Relaxed structures from a DFT study of these cases:
- a 2-atom Cu cluster on bare rutile TiO2(110)
- a single Cu adatom on bare rutile TiO2(110)
- a 3-atom Cu cluster on bare rutile TiO2(110)
- a 4-atom Cu cluster on bare rutile TiO2(110)
- a 5-atom Cu cluster on bare rutile TiO2(110)
- a 6-atom Cu cluster on bare rutile TiO2(110)

They can include metastable forms and reference structures, such as a clean host or a free molecule. Learned potentials proposed many of the starting structures, and made any amorphous part.

A clean slab (H12O78Ti36), relaxed in r2SCAN+rVV10 with the first 54 atoms held:
126
Lattice="10.9719 0 0 3.3121 10.4601 0 0 0 28.6" pbc="T T F"
H 0.693 0.504 2
H 3.074 2.247 2
H 5.455 3.991 2
H 7.835 5.734 2
H 10.216 7.477 2
H 12.597 9.221 2
H 6.2 1.511 2.433
O 2.484 1.582 2.391
O 4.865 3.325 2.391
H 8.581 3.255 2.433
H 10.962 4.998 2.433
O 7.245 5.068 2.391
H 2.371 6.741 2.433
O 9.626 6.812 2.391
H 4.751 8.485 2.433
O 12.007 8.555 2.391
H 7.132 10.228 2.433
O 3.415 10.299 2.391
O 6.676 0.872 3.001
O 9.057 2.615 3.001
O 11.438 4.358 3.001
O 2.846 6.102 3.001
O 5.227 7.845 3.001
O 7.608 9.588 3.001
Ti 0 0 4.27
Ti 5.486 0 4.27
O 9.032 0.152 4.27
O 4.321 1.591 4.27
Ti 2.381 1.743 4.27
Ti 7.867 1.743 4.27
O 11.413 1.895 4.27
O 6.701 3.335 4.27
Ti 4.761 3.487 4.27
Ti 10.247 3.487 4.27
O 2.821 3.639 4.27
O 9.082 5.078 4.27
Ti 1.656 5.23 4.27
Ti 7.142 5.23 4.27
O 5.202 5.382 4.27
O 11.463 6.822 4.27
Ti 4.037 6.973 4.27
Ti 9.523 6.973 4.27
O 7.583 7.125 4.27
O 2.871 8.565 4.27
Ti 6.417 8.717 4.27
Ti 11.903 8.717 4.27
O 9.963 8.869 4.27
O 5.252 10.308 4.27
O 6.676 0.872 5.538
O 9.057 2.615 5.538
O 11.438 4.358 5.538
O 2.846 6.102 5.538
O 5.227 7.845 5.538
O 7.608 9.588 5.538
O 2.401 1.73 6.308
O 4.782 3.474 6.308
O 7.163 5.217 6.308
O 9.544 6.96 6.308
O 11.924 8.704 6.308
O 3.333 10.447 6.308
Ti 1.23 0.835 7.468
Ti 3.61 2.578 7.468
Ti 5.991 4.322 7.468
Ti 8.372 6.065 7.468
Ti 10.752 7.808 7.468
Ti 13.133 9.552 7.468
O 8.644 0.692 7.553
O 4.74 1.03 7.565
O 11.025 2.435 7.553
O 7.12 2.773 7.565
O 2.434 4.178 7.553
O 9.501 4.516 7.565
O 4.815 5.922 7.553
O 11.882 6.26 7.565
O 7.195 7.665 7.553
O 3.291 8.003 7.565
O 9.576 9.408 7.553
O 5.671 9.746 7.565
Ti 6.708 0.839 7.688
Ti 9.088 2.582 7.688
Ti 11.469 4.326 7.688
Ti 2.878 6.069 7.688
Ti 5.258 7.812 7.688
Ti 7.639 9.556 7.688
O 2.396 1.736 8.846
O 4.776 3.48 8.846
O 7.157 5.223 8.846
O 9.538 6.966 8.846
O 11.918 8.71 8.846
O 3.327 10.453 8.846
O 6.697 0.853 9.53
O 9.078 2.596 9.53
O 11.459 4.34 9.53
O 2.868 6.083 9.53
O 5.248 7.827 9.53
O 7.629 9.57 9.53
Ti 2.398 1.731 10.641
Ti 4.779 3.475 10.641
Ti 7.16 5.218 10.641
Ti 9.54 6.961 10.641
Ti 11.921 8.705 10.641
Ti 3.33 10.448 10.641
O 9.08 0.097 10.968
O 4.309 1.618 10.958
Ti 7.884 1.73 11.017
O 11.461 1.841 10.968
O 6.69 3.361 10.958
Ti 10.265 3.473 11.017
O 2.87 3.584 10.968
O 9.071 5.105 10.958
Ti 1.674 5.217 11.017
O 5.25 5.327 10.968
O 11.451 6.848 10.958
Ti 4.054 6.96 11.017
O 7.631 7.071 10.968
O 2.86 8.591 10.958
Ti 6.435 8.703 11.017
O 10.012 8.814 10.968
O 5.241 10.335 10.958
Ti 8.816 10.447 11.017
O 6.693 0.86 12.079
O 9.074 2.603 12.079
O 11.454 4.347 12.079
O 2.863 6.09 12.079
O 5.244 7.833 12.079
O 7.624 9.577 12.079

A slab (CuH12O78Ti36, net moment 1 μB), relaxed in r2SCAN+rVV10 with the first 54 atoms held:
127
Lattice="10.9719 0 0 3.3121 10.4601 0 0 0 28.6" pbc="T T F"
H 0.693 0.504 2
H 3.074 2.247 2
H 5.455 3.991 2
H 7.836 5.734 2
H 10.216 7.477 2
H 12.597 9.221 2
H 6.2 1.511 2.433
O 2.484 1.582 2.391
O 4.865 3.325 2.391
H 8.581 3.255 2.433
H 10.962 4.998 2.433
O 7.245 5.068 2.391
H 2.371 6.741 2.433
O 9.626 6.812 2.391
H 4.751 8.485 2.433
O 12.007 8.555 2.391
H 7.132 10.228 2.433
O 3.415 10.298 2.391
O 6.676 0.872 3.001
O 9.057 2.615 3.001
O 11.438 4.358 3.001
O 2.846 6.102 3.001
O 5.227 7.845 3.001
O 7.608 9.588 3.001
Ti 0 0 4.27
Ti 5.486 0 4.27
O 9.032 0.152 4.27
O 4.321 1.591 4.27
Ti 2.381 1.743 4.27
Ti 7.867 1.743 4.27
O 11.413 1.895 4.27
O 6.701 3.335 4.27
Ti 4.761 3.487 4.27
Ti 10.247 3.487 4.27
O 2.821 3.639 4.27
O 9.082 5.078 4.27
Ti 1.656 5.23 4.27
Ti 7.142 5.23 4.27
O 5.202 5.382 4.27
O 11.463 6.822 4.27
Ti 4.037 6.973 4.27
Ti 9.523 6.973 4.27
O 7.583 7.125 4.27
O 2.871 8.565 4.27
Ti 6.417 8.717 4.27
Ti 11.903 8.717 4.27
O 9.964 8.869 4.27
O 5.252 10.308 4.27
O 6.676 0.872 5.538
O 9.057 2.615 5.538
O 11.438 4.358 5.538
O 2.846 6.102 5.538
O 5.227 7.845 5.538
O 7.608 9.588 5.538
O 2.405 1.732 6.307
O 4.783 3.474 6.309
O 7.161 5.215 6.307
O 9.545 6.96 6.307
O 11.924 8.702 6.307
O 3.333 10.447 6.305
Ti 1.208 0.859 7.473
O 11.019 2.444 7.546
Ti 3.601 2.586 7.465
Ti 5.956 4.369 7.469
Ti 8.353 6.095 7.465
Ti 10.727 7.848 7.472
Ti 13.121 9.569 7.467
O 8.647 0.709 7.564
O 4.745 1.027 7.579
Ti 9.055 2.602 7.565
O 7.136 2.772 7.577
O 2.416 4.181 7.562
Ti 11.468 4.349 7.567
O 9.505 4.508 7.558
O 4.809 5.925 7.565
O 11.878 6.244 7.575
O 7.19 7.67 7.558
O 3.291 7.998 7.577
O 9.574 9.415 7.567
O 5.673 9.743 7.571
Ti 6.695 0.861 7.721
Ti 2.858 6.093 7.721
Ti 5.244 7.841 7.68
Ti 7.623 9.572 7.68
O 0.016 0.002 8.855
O 2.391 1.741 8.857
O 4.777 3.481 8.854
O 7.162 5.221 8.857
O 9.537 6.96 8.857
O 11.915 8.709 8.853
O 5.25 7.829 9.548
O 7.626 9.569 9.548
O 6.691 0.851 9.562
O 9.086 2.607 9.559
O 11.447 4.334 9.558
O 2.872 6.089 9.562
Ti 2.4 1.738 10.645
Ti 4.779 3.475 10.64
Ti 7.157 5.213 10.643
Ti 9.545 6.962 10.644
Ti 11.92 8.706 10.64
Ti 3.325 10.447 10.643
Ti 10.264 3.472 10.695
O 9.075 0.099 10.974
O 4.301 1.618 10.974
O 11.439 1.871 10.993
O 6.689 3.357 10.968
O 2.87 3.59 10.976
O 9.091 5.077 10.986
O 5.257 5.329 10.979
O 11.456 6.848 10.969
Ti 4.069 6.97 11.016
O 7.641 7.057 10.99
O 2.862 8.6 10.972
Ti 6.435 8.703 11.014
O 10.008 8.808 10.979
O 5.229 10.351 10.985
Ti 8.8 10.437 11.018
Ti 7.866 1.719 11.084
Ti 1.689 5.23 11.085
O 6.672 0.844 12.117
O 2.883 6.107 12.116
O 5.249 7.839 12.092
O 7.618 9.572 12.092
O 9.013 2.558 12.194
O 11.517 4.393 12.196
Cu 10.264 3.475 13.167

A slab (CuH12O78Ti36, net moment 0.5 μB), relaxed in r2SCAN+rVV10 with the first 54 atoms held:
127
Lattice="10.9719 0 0 3.3121 10.4601 0 0 0 28.6" pbc="T T F"
H 0.693 0.504 2
H 3.074 2.247 2
H 5.455 3.991 2
H 7.836 5.734 2
H 10.216 7.477 2
H 12.597 9.221 2
H 6.2 1.511 2.433
O 2.484 1.582 2.391
O 4.865 3.325 2.391
H 8.581 3.255 2.433
H 10.962 4.998 2.433
O 7.245 5.068 2.391
H 2.371 6.741 2.433
O 9.626 6.812 2.391
H 4.751 8.485 2.433
O 12.007 8.555 2.391
H 7.132 10.228 2.433
O 3.415 10.298 2.391
O 6.676 0.872 3.001
O 9.057 2.615 3.001
O 11.438 4.358 3.001
O 2.846 6.102 3.001
O 5.227 7.845 3.001
O 7.608 9.588 3.001
Ti 0 0 4.27
Ti 5.486 0 4.27
O 9.032 0.152 4.27
O 4.321 1.591 4.27
Ti 2.381 1.743 4.27
Ti 7.867 1.743 4.27
O 11.413 1.895 4.27
O 6.701 3.335 4.27
Ti 4.761 3.487 4.27
Ti 10.247 3.487 4.27
O 2.821 3.639 4.27
O 9.082 5.078 4.27
Ti 1.656 5.23 4.27
Ti 7.142 5.23 4.27
O 5.202 5.382 4.27
O 11.463 6.822 4.27
Ti 4.037 6.973 4.27
Ti 9.523 6.973 4.27
O 7.583 7.125 4.27
O 2.871 8.565 4.27
Ti 6.417 8.717 4.27
Ti 11.903 8.717 4.27
O 9.964 8.869 4.27
O 5.252 10.308 4.27
O 6.676 0.872 5.538
O 9.057 2.615 5.538
O 11.438 4.358 5.538
O 2.846 6.102 5.538
O 5.227 7.845 5.538
O 7.608 9.588 5.538
O 2.402 1.733 6.307
O 4.78 3.476 6.308
O 7.16 5.218 6.307
O 9.544 6.963 6.307
O 11.924 8.705 6.309
O 3.331 10.448 6.307
Ti 1.207 0.867 7.467
Ti 3.575 2.626 7.467
Ti 5.981 4.336 7.466
Ti 8.346 6.099 7.467
O 7.193 7.669 7.542
Ti 10.742 7.823 7.467
Ti 13.098 9.6 7.466
O 8.642 0.691 7.561
O 4.731 1.022 7.569
O 11.024 2.435 7.553
O 7.115 2.776 7.573
O 2.435 4.179 7.561
O 9.498 4.52 7.565
O 4.821 5.934 7.559
O 11.88 6.265 7.573
Ti 5.226 7.829 7.566
O 3.301 8.009 7.572
O 9.563 9.406 7.557
Ti 7.632 9.592 7.555
O 5.671 9.747 7.555
Ti 6.686 0.859 7.706
Ti 9.073 2.612 7.667
Ti 11.445 4.348 7.667
Ti 2.865 6.096 7.707
O 2.394 1.733 8.855
O 4.775 3.481 8.852
O 7.157 5.231 8.855
O 9.532 6.97 8.855
O 11.917 8.713 8.852
O 3.332 10.454 8.855
O 9.076 2.602 9.538
O 11.451 4.34 9.538
O 5.257 7.841 9.549
O 7.616 9.568 9.543
O 6.693 0.856 9.552
O 2.863 6.086 9.552
Ti 2.404 1.736 10.64
Ti 4.78 3.478 10.638
Ti 7.155 5.22 10.64
Ti 9.543 6.968 10.64
Ti 11.921 8.708 10.638
Ti 3.327 10.446 10.64
Ti 6.445 8.714 10.698
O 9.086 0.102 10.973
O 4.313 1.622 10.969
Ti 7.907 1.75 11.008
O 11.472 1.83 10.99
O 6.693 3.37 10.966
Ti 10.272 3.481 11.001
O 2.867 3.583 10.973
O 9.06 5.123 10.985
Ti 1.665 5.214 11.009
O 5.248 5.331 10.975
O 11.447 6.851 10.966
O 7.611 7.102 10.979
O 2.859 8.593 10.968
O 10.014 8.821 10.975
O 5.261 10.312 10.973
Ti 5.53 0.009 11.065
Ti 4.043 6.955 11.068
O 6.713 0.878 12.105
O 9.082 2.612 12.082
O 11.451 4.347 12.082
O 2.846 6.08 12.105
O 5.186 7.793 12.183
O 7.677 9.617 12.166
Cu 6.437 8.706 13.166

A clean slab (H12O78Ti36), relaxed in PBEsol with the first 54 atoms held:
126
Lattice="10.9719 0 0 3.3121 10.4601 0 0 0 28.6" pbc="T T F"
H 0.693 0.504 2
H 3.074 2.247 2
H 5.455 3.991 2
H 7.835 5.734 2
H 10.216 7.477 2
H 12.597 9.221 2
H 6.2 1.511 2.433
O 2.484 1.582 2.391
O 4.865 3.325 2.391
H 8.581 3.255 2.433
H 10.962 4.998 2.433
O 7.245 5.068 2.391
H 2.371 6.741 2.433
O 9.626 6.812 2.391
H 4.751 8.485 2.433
O 12.007 8.555 2.391
H 7.132 10.228 2.433
O 3.415 10.299 2.391
O 6.676 0.872 3.001
O 9.057 2.615 3.001
O 11.438 4.358 3.001
O 2.846 6.102 3.001
O 5.227 7.845 3.001
O 7.608 9.588 3.001
Ti 0 0 4.27
Ti 5.486 0 4.27
O 9.032 0.152 4.27
O 4.321 1.591 4.27
Ti 2.381 1.743 4.27
Ti 7.867 1.743 4.27
O 11.413 1.895 4.27
O 6.701 3.335 4.27
Ti 4.761 3.487 4.27
Ti 10.247 3.487 4.27
O 2.821 3.639 4.27
O 9.082 5.078 4.27
Ti 1.656 5.23 4.27
Ti 7.142 5.23 4.27
O 5.202 5.382 4.27
O 11.463 6.822 4.27
Ti 4.037 6.973 4.27
Ti 9.523 6.973 4.27
O 7.583 7.125 4.27
O 2.871 8.565 4.27
Ti 6.417 8.717 4.27
Ti 11.903 8.717 4.27
O 9.963 8.869 4.27
O 5.252 10.308 4.27
O 6.676 0.872 5.538
O 9.057 2.615 5.538
O 11.438 4.358 5.538
O 2.846 6.102 5.538
O 5.227 7.845 5.538
O 7.608 9.588 5.538
O 2.403 1.73 6.312
O 4.784 3.473 6.312
O 7.165 5.217 6.312
O 9.545 6.96 6.312
O 11.926 8.703 6.312
O 3.335 10.447 6.312
Ti 1.248 0.814 7.471
Ti 3.628 2.557 7.471
Ti 6.009 4.3 7.471
Ti 8.39 6.044 7.471
Ti 10.771 7.787 7.471
Ti 13.151 9.53 7.471
O 8.645 0.693 7.555
O 4.743 1.027 7.565
O 11.025 2.436 7.555
O 7.123 2.77 7.565
O 2.434 4.179 7.555
O 9.504 4.514 7.565
O 4.815 5.923 7.555
O 11.885 6.257 7.565
O 7.196 7.666 7.555
O 3.293 8 7.565
O 9.576 9.409 7.555
O 5.674 9.744 7.565
Ti 6.721 0.822 7.69
Ti 9.102 2.565 7.69
Ti 11.483 4.309 7.69
Ti 2.892 6.052 7.69
Ti 5.272 7.795 7.69
Ti 7.653 9.539 7.69
O 2.398 1.735 8.848
O 4.778 3.479 8.848
O 7.159 5.222 8.848
O 9.54 6.965 8.848
O 11.92 8.709 8.848
O 3.329 10.452 8.848
O 6.7 0.851 9.531
O 9.08 2.595 9.531
O 11.461 4.338 9.531
O 2.87 6.082 9.531
O 5.25 7.825 9.531
O 7.631 9.568 9.531
Ti 2.4 1.732 10.643
Ti 4.78 3.475 10.643
Ti 7.161 5.219 10.643
Ti 9.542 6.962 10.643
Ti 11.922 8.705 10.643
Ti 3.331 10.449 10.643
O 9.083 0.097 10.975
O 4.311 1.619 10.966
Ti 7.887 1.732 11.016
O 11.464 1.84 10.975
O 6.691 3.362 10.966
Ti 10.268 3.475 11.016
O 2.872 3.583 10.975
O 9.072 5.106 10.966
Ti 1.676 5.218 11.016
O 5.253 5.327 10.975
O 11.453 6.849 10.966
Ti 4.057 6.962 11.016
O 7.634 7.07 10.975
O 2.862 8.592 10.966
Ti 6.438 8.705 11.016
O 10.014 8.813 10.975
O 5.242 10.336 10.966
Ti 8.818 10.449 11.016
O 6.695 0.86 12.076
O 9.076 2.603 12.076
O 11.457 4.347 12.076
O 2.866 6.09 12.076
O 5.246 7.833 12.076
O 7.627 9.577 12.076

A slab (CuH12O78Ti36), relaxed in PBEsol with the first 54 atoms held:
127
Lattice="10.9719 0 0 3.3121 10.4601 0 0 0 28.6" pbc="T T F"
H 0.693 0.504 2
H 3.074 2.247 2
H 5.455 3.991 2
H 7.836 5.734 2
H 10.216 7.477 2
H 12.597 9.221 2
H 6.2 1.511 2.433
O 2.484 1.582 2.391
O 4.865 3.325 2.391
H 8.581 3.255 2.433
H 10.962 4.998 2.433
O 7.245 5.068 2.391
H 2.371 6.741 2.433
O 9.626 6.812 2.391
H 4.751 8.485 2.433
O 12.007 8.555 2.391
H 7.132 10.228 2.433
O 3.415 10.298 2.391
O 6.676 0.872 3.001
O 9.057 2.615 3.001
O 11.438 4.358 3.001
O 2.846 6.102 3.001
O 5.227 7.845 3.001
O 7.608 9.588 3.001
Ti 0 0 4.27
Ti 5.486 0 4.27
O 9.032 0.152 4.27
O 4.321 1.591 4.27
Ti 2.381 1.743 4.27
Ti 7.867 1.743 4.27
O 11.413 1.895 4.27
O 6.701 3.335 4.27
Ti 4.761 3.487 4.27
Ti 10.247 3.487 4.27
O 2.821 3.639 4.27
O 9.082 5.078 4.27
Ti 1.656 5.23 4.27
Ti 7.142 5.23 4.27
O 5.202 5.382 4.27
O 11.463 6.822 4.27
Ti 4.037 6.973 4.27
Ti 9.523 6.973 4.27
O 7.583 7.125 4.27
O 2.871 8.565 4.27
Ti 6.417 8.717 4.27
Ti 11.903 8.717 4.27
O 9.964 8.869 4.27
O 5.252 10.308 4.27
O 6.676 0.872 5.538
O 9.057 2.615 5.538
O 11.438 4.358 5.538
O 2.846 6.102 5.538
O 5.227 7.845 5.538
O 7.608 9.588 5.538
O 2.403 1.73 6.313
O 4.782 3.475 6.315
O 7.16 5.219 6.314
O 9.543 6.963 6.314
O 11.925 8.704 6.315
O 3.333 10.445 6.313
Ti 1.215 0.855 7.472
Ti 3.575 2.626 7.47
Ti 5.988 4.325 7.471
Ti 8.353 6.09 7.471
O 7.192 7.67 7.548
Ti 10.75 7.812 7.471
Ti 7.64 9.585 7.548
Ti 13.097 9.601 7.47
O 8.643 0.69 7.564
O 4.731 1.018 7.574
O 11.025 2.435 7.555
O 7.117 2.775 7.575
O 2.436 4.179 7.563
O 9.499 4.519 7.567
O 4.822 5.936 7.562
O 11.881 6.263 7.575
Ti 5.228 7.82 7.553
O 3.304 8.008 7.575
O 9.56 9.406 7.56
O 5.673 9.745 7.562
Ti 6.683 0.856 7.716
Ti 9.08 2.605 7.669
Ti 11.45 4.34 7.669
Ti 2.868 6.097 7.716
O 2.394 1.733 8.857
O 4.776 3.482 8.853
O 7.157 5.231 8.857
O 9.531 6.97 8.857
O 11.917 8.712 8.853
O 3.332 10.455 8.857
O 9.079 2.6 9.537
O 11.453 4.338 9.537
O 6.698 0.857 9.555
O 2.863 6.081 9.555
O 5.256 7.835 9.554
O 7.621 9.567 9.551
Ti 2.406 1.732 10.645
Ti 4.779 3.476 10.641
Ti 7.153 5.219 10.645
Ti 9.543 6.97 10.645
Ti 11.922 8.706 10.641
Ti 3.328 10.443 10.644
Ti 6.44 8.708 10.666
O 9.089 0.1 10.978
O 4.314 1.623 10.973
Ti 7.905 1.747 11.008
O 11.475 1.824 11.001
O 6.694 3.371 10.971
Ti 10.269 3.478 10.999
O 2.867 3.579 10.978
O 9.057 5.126 10.996
Ti 1.66 5.208 11.008
O 5.246 5.328 10.98
O 11.444 6.849 10.97
O 7.607 7.106 10.983
O 2.857 8.59 10.973
O 10.016 8.82 10.98
O 5.265 10.304 10.975
Ti 5.526 0.004 11.081
Ti 4.039 6.95 11.084
O 6.721 0.882 12.108
O 9.083 2.611 12.079
O 11.448 4.342 12.079
O 2.837 6.071 12.108
O 5.159 7.773 12.216
O 7.704 9.637 12.205
Cu 6.434 8.705 13.1

A clean slab (H12O78Ti36), relaxed in rev-vdW-DF2 with the first 54 atoms held:
126
Lattice="10.9719 0 0 3.3121 10.4601 0 0 0 28.6" pbc="T T F"
H 0.693 0.504 2
H 3.074 2.247 2
H 5.455 3.991 2
H 7.835 5.734 2
H 10.216 7.477 2
H 12.597 9.221 2
H 6.2 1.511 2.433
O 2.484 1.582 2.391
O 4.865 3.325 2.391
H 8.581 3.255 2.433
H 10.962 4.998 2.433
O 7.245 5.068 2.391
H 2.371 6.741 2.433
O 9.626 6.812 2.391
H 4.751 8.485 2.433
O 12.007 8.555 2.391
H 7.132 10.228 2.433
O 3.415 10.299 2.391
O 6.676 0.872 3.001
O 9.057 2.615 3.001
O 11.438 4.358 3.001
O 2.846 6.102 3.001
O 5.227 7.845 3.001
O 7.608 9.588 3.001
Ti 0 0 4.27
Ti 5.486 0 4.27
O 9.032 0.152 4.27
O 4.321 1.591 4.27
Ti 2.381 1.743 4.27
Ti 7.867 1.743 4.27
O 11.413 1.895 4.27
O 6.701 3.335 4.27
Ti 4.761 3.487 4.27
Ti 10.247 3.487 4.27
O 2.821 3.639 4.27
O 9.082 5.078 4.27
Ti 1.656 5.23 4.27
Ti 7.142 5.23 4.27
O 5.202 5.382 4.27
O 11.463 6.822 4.27
Ti 4.037 6.973 4.27
Ti 9.523 6.973 4.27
O 7.583 7.125 4.27
O 2.871 8.565 4.27
Ti 6.417 8.717 4.27
Ti 11.903 8.717 4.27
O 9.963 8.869 4.27
O 5.252 10.308 4.27
O 6.676 0.872 5.538
O 9.057 2.615 5.538
O 11.438 4.358 5.538
O 2.846 6.102 5.538
O 5.227 7.845 5.538
O 7.608 9.588 5.538
O 2.401 1.731 6.327
O 4.782 3.475 6.327
O 7.162 5.218 6.327
O 9.543 6.961 6.327
O 11.924 8.705 6.327
O 3.333 10.448 6.327
Ti 1.215 0.856 7.493
Ti 3.596 2.6 7.493
Ti 5.976 4.343 7.493
Ti 8.357 6.086 7.493
Ti 10.738 7.83 7.493
Ti 13.119 9.573 7.493
O 8.644 0.693 7.579
O 4.739 1.03 7.593
O 11.024 2.436 7.579
O 7.12 2.774 7.593
O 2.433 4.18 7.579
O 9.501 4.517 7.593
O 4.814 5.923 7.579
O 11.881 6.261 7.593
O 7.194 7.667 7.579
O 3.29 8.004 7.593
O 9.575 9.41 7.579
O 5.671 9.747 7.593
Ti 6.696 0.856 7.726
Ti 9.077 2.599 7.726
Ti 11.457 4.342 7.726
Ti 2.866 6.086 7.726
Ti 5.247 7.829 7.726
Ti 7.627 9.572 7.726
O 2.395 1.738 8.886
O 4.775 3.481 8.886
O 7.156 5.224 8.886
O 9.537 6.968 8.886
O 11.917 8.711 8.886
O 3.326 10.454 8.886
O 6.697 0.855 9.576
O 9.077 2.598 9.576
O 11.458 4.341 9.576
O 2.867 6.085 9.576
O 5.247 7.828 9.576
O 7.628 9.571 9.576
Ti 2.399 1.731 10.688
Ti 4.779 3.475 10.688
Ti 7.16 5.218 10.688
Ti 9.541 6.961 10.688
Ti 11.921 8.705 10.688
Ti 3.33 10.448 10.688
O 9.079 0.1 11.025
O 4.311 1.617 11.016
O 11.46 1.843 11.025
O 6.692 3.36 11.016
O 2.868 3.587 11.025
O 9.072 5.103 11.016
O 5.249 5.33 11.025
O 11.453 6.847 11.016
O 7.63 7.073 11.025
O 2.862 8.59 11.016
O 10.01 8.817 11.025
O 5.242 10.333 11.016
Ti 7.885 1.73 11.079
Ti 10.266 3.474 11.079
Ti 1.675 5.217 11.079
Ti 4.056 6.96 11.079
Ti 6.436 8.704 11.079
Ti 8.817 10.447 11.079
O 6.693 0.86 12.151
O 9.074 2.604 12.151
O 11.455 4.347 12.151
O 2.864 6.09 12.151
O 5.244 7.834 12.151
O 7.625 9.577 12.151

A slab (CuH12O78Ti36), relaxed in rev-vdW-DF2 with the first 54 atoms held:
127
Lattice="10.9719 0 0 3.3121 10.4601 0 0 0 28.6" pbc="T T F"
H 0.693 0.504 2
H 3.074 2.247 2
H 5.455 3.991 2
H 7.836 5.734 2
H 10.216 7.477 2
H 12.597 9.221 2
H 6.2 1.511 2.433
O 2.484 1.582 2.391
O 4.865 3.325 2.391
H 8.581 3.255 2.433
H 10.962 4.998 2.433
O 7.245 5.068 2.391
H 2.371 6.741 2.433
O 9.626 6.812 2.391
H 4.751 8.485 2.433
O 12.007 8.555 2.391
H 7.132 10.228 2.433
O 3.415 10.298 2.391
O 6.676 0.872 3.001
O 9.057 2.615 3.001
O 11.438 4.358 3.001
O 2.846 6.102 3.001
O 5.227 7.845 3.001
O 7.608 9.588 3.001
Ti 0 0 4.27
Ti 5.486 0 4.27
O 9.032 0.152 4.27
O 4.321 1.591 4.27
Ti 2.381 1.743 4.27
Ti 7.867 1.743 4.27
O 11.413 1.895 4.27
O 6.701 3.335 4.27
Ti 4.761 3.487 4.27
Ti 10.247 3.487 4.27
O 2.821 3.639 4.27
O 9.082 5.078 4.27
Ti 1.656 5.23 4.27
Ti 7.142 5.23 4.27
O 5.202 5.382 4.27
O 11.463 6.822 4.27
Ti 4.037 6.973 4.27
Ti 9.523 6.973 4.27
O 7.583 7.125 4.27
O 2.871 8.565 4.27
Ti 6.417 8.717 4.27
Ti 11.903 8.717 4.27
O 9.964 8.869 4.27
O 5.252 10.308 4.27
O 6.676 0.872 5.538
O 9.057 2.615 5.538
O 11.438 4.358 5.538
O 2.846 6.102 5.538
O 5.227 7.845 5.538
O 7.608 9.588 5.538
O 2.407 1.727 6.323
O 4.785 3.469 6.324
O 7.166 5.211 6.323
O 9.549 6.956 6.323
O 11.929 8.7 6.325
O 3.335 10.442 6.323
Ti 1.2 0.877 7.49
Ti 3.57 2.635 7.492
Ti 5.975 4.344 7.49
Ti 8.341 6.108 7.492
Ti 10.737 7.832 7.49
Ti 13.093 9.608 7.492
O 8.644 0.689 7.586
O 4.735 1.018 7.598
O 11.026 2.433 7.579
O 7.118 2.771 7.604
O 2.437 4.177 7.586
O 9.502 4.515 7.596
O 4.823 5.928 7.581
O 11.885 6.261 7.604
O 7.196 7.664 7.559
Ti 5.223 7.835 7.59
O 3.304 8.004 7.601
O 9.567 9.402 7.578
Ti 7.628 9.596 7.578
O 5.674 9.742 7.578
Ti 9.068 2.618 7.708
Ti 11.441 4.356 7.708
Ti 6.683 0.863 7.752
Ti 2.862 6.1 7.752
O 2.395 1.731 8.889
O 4.776 3.479 8.886
O 7.158 5.229 8.889
O 9.532 6.968 8.889
O 11.919 8.711 8.886
O 3.334 10.453 8.889
O 6.701 0.847 9.6
O 9.083 2.591 9.585
O 11.46 4.332 9.585
O 2.87 6.076 9.599
O 5.267 7.833 9.586
O 7.619 9.555 9.579
Ti 2.41 1.727 10.685
Ti 4.786 3.469 10.682
Ti 7.161 5.213 10.685
Ti 9.549 6.961 10.686
Ti 6.45 8.704 10.747
Ti 11.928 8.7 10.683
Ti 3.334 10.438 10.685
O 9.091 0.096 11.034
O 4.321 1.61 11.017
O 11.476 1.826 11.048
O 6.7 3.36 11.023
O 2.872 3.577 11.033
O 9.069 5.112 11.039
O 5.252 5.326 11.03
O 11.454 6.841 11.022
O 7.617 7.094 11.04
O 2.869 8.582 11.016
O 10.017 8.816 11.031
O 5.268 10.302 11.025
Ti 5.535 -0.001 11.127
Ti 7.913 1.741 11.073
Ti 10.278 3.473 11.063
Ti 1.672 5.205 11.073
Ti 4.051 6.947 11.129
O 6.717 0.871 12.178
O 9.087 2.606 12.155
O 11.456 4.34 12.155
O 2.853 6.075 12.178
O 5.194 7.789 12.248
O 7.681 9.611 12.232
Cu 6.441 8.703 13.265
